Relaxed structures: In0.125Ga0.875As/In0.3125Al0.25Ga0.4375As on InP(001)

Each layer is strained to the substrate's lattice, and an alloy is one quasirandom cell.

A superlattice of the two layers (Al5As48Ga30In13), relaxed in r2SCAN:
96
Lattice="8.3226 0 0 0 8.3226 0 0 0 33.6996" pbc="T T T"
Ga 0 4.22 0.705
Ga 4.164 4.209 0.706
In 0.006 8.287 0.748
Ga 4.163 8.281 0.727
As 2.083 4.196 2.096
As 6.243 4.27 2.051
As 6.144 8.223 2.147
As 2.182 8.306 2.19
Ga 2.103 2.106 3.493
In 6.227 2.108 3.516
Ga 2.101 6.23 3.529
Ga 6.221 6.225 3.534
As 0.101 2.083 4.93
As 0.003 6.244 4.876
As 4.159 6.229 4.908
As 4.065 2.094 4.962
Ga 0.021 4.173 6.259
Ga 4.142 4.173 6.265
Ga 0.02 8.314 6.265
Ga 4.141 8.312 6.274
As 6.243 0.005 7.617
As 2.094 4.174 7.614
As 6.228 4.159 7.584
As 2.078 8.314 7.648
Ga 2.096 2.104 8.971
Ga 6.225 2.103 8.965
Ga 2.095 6.223 8.966
Ga 6.224 6.223 8.96
As 8.322 2.184 10.28
As 0.011 6.141 10.26
As 4.143 6.239 10.344
As 4.16 2.085 10.364
Ga 0.019 4.175 11.722
Ga 4.144 4.174 11.727
In 0.022 8.314 11.688
Ga 4.137 8.311 11.718
As 6.242 4.248 13.047
As 2.083 4.15 13.143
As 6.159 8.234 13.08
As 2.158 0.012 13.181
In 6.239 2.078 14.512
Ga 2.087 6.246 14.503
Ga 6.236 6.246 14.484
Ga 2.087 2.074 14.559
As 4.167 6.301 15.839
As 8.318 6.244 15.86
As 4.089 1.996 15.975
As 0.072 2.068 15.995
Al 0.002 4.196 17.271
Ga 0.003 8.274 17.304
Ga 4.163 8.266 17.316
In 4.172 4.193 17.37
As 1.949 4.183 18.706
As 6.25 8.219 18.702
As 2.079 8.284 18.652
As 6.382 4.258 18.759
In 2.034 2.067 20.2
In 6.285 2.07 20.196
Ga 6.293 6.241 20.208
In 2.044 6.242 20.262
As 4.274 6.14 21.63
As 4.16 2.184 21.698
As 8.319 2.07 21.826
As 8.22 6.25 21.758
Al 4.182 4.177 23.109
Al 8.304 4.173 23.128
In 4.175 8.306 23.101
Ga 8.301 8.307 23.123
As 2.082 4.174 24.474
As 6.242 4.16 24.5
As 1.973 8.314 24.532
As 6.342 0.001 24.555
Al 2.042 2.08 25.863
Ga 6.279 2.079 25.868
Ga 2.04 6.244 25.862
Ga 6.279 6.244 25.866
As 4.172 1.976 27.145
As 4.161 6.337 27.136
As 8.307 2.101 27.285
As 8.319 6.221 27.274
In 4.185 4.165 28.575
Ga 4.182 8.308 28.594
Ga 8.305 8.312 28.619
Al 8.297 4.17 28.659
As 2.089 0.015 29.922
As 2.008 4.142 29.983
As 6.237 8.236 30.022
As 6.306 4.251 30.089
In 2.091 2.071 31.541
In 6.232 2.073 31.537
In 2.091 6.25 31.477
Ga 6.235 6.248 31.516
As 8.249 6.178 32.925
As 4.234 6.253 32.985
As 4.164 2.075 33.133
As -0.001 2.17 33.075
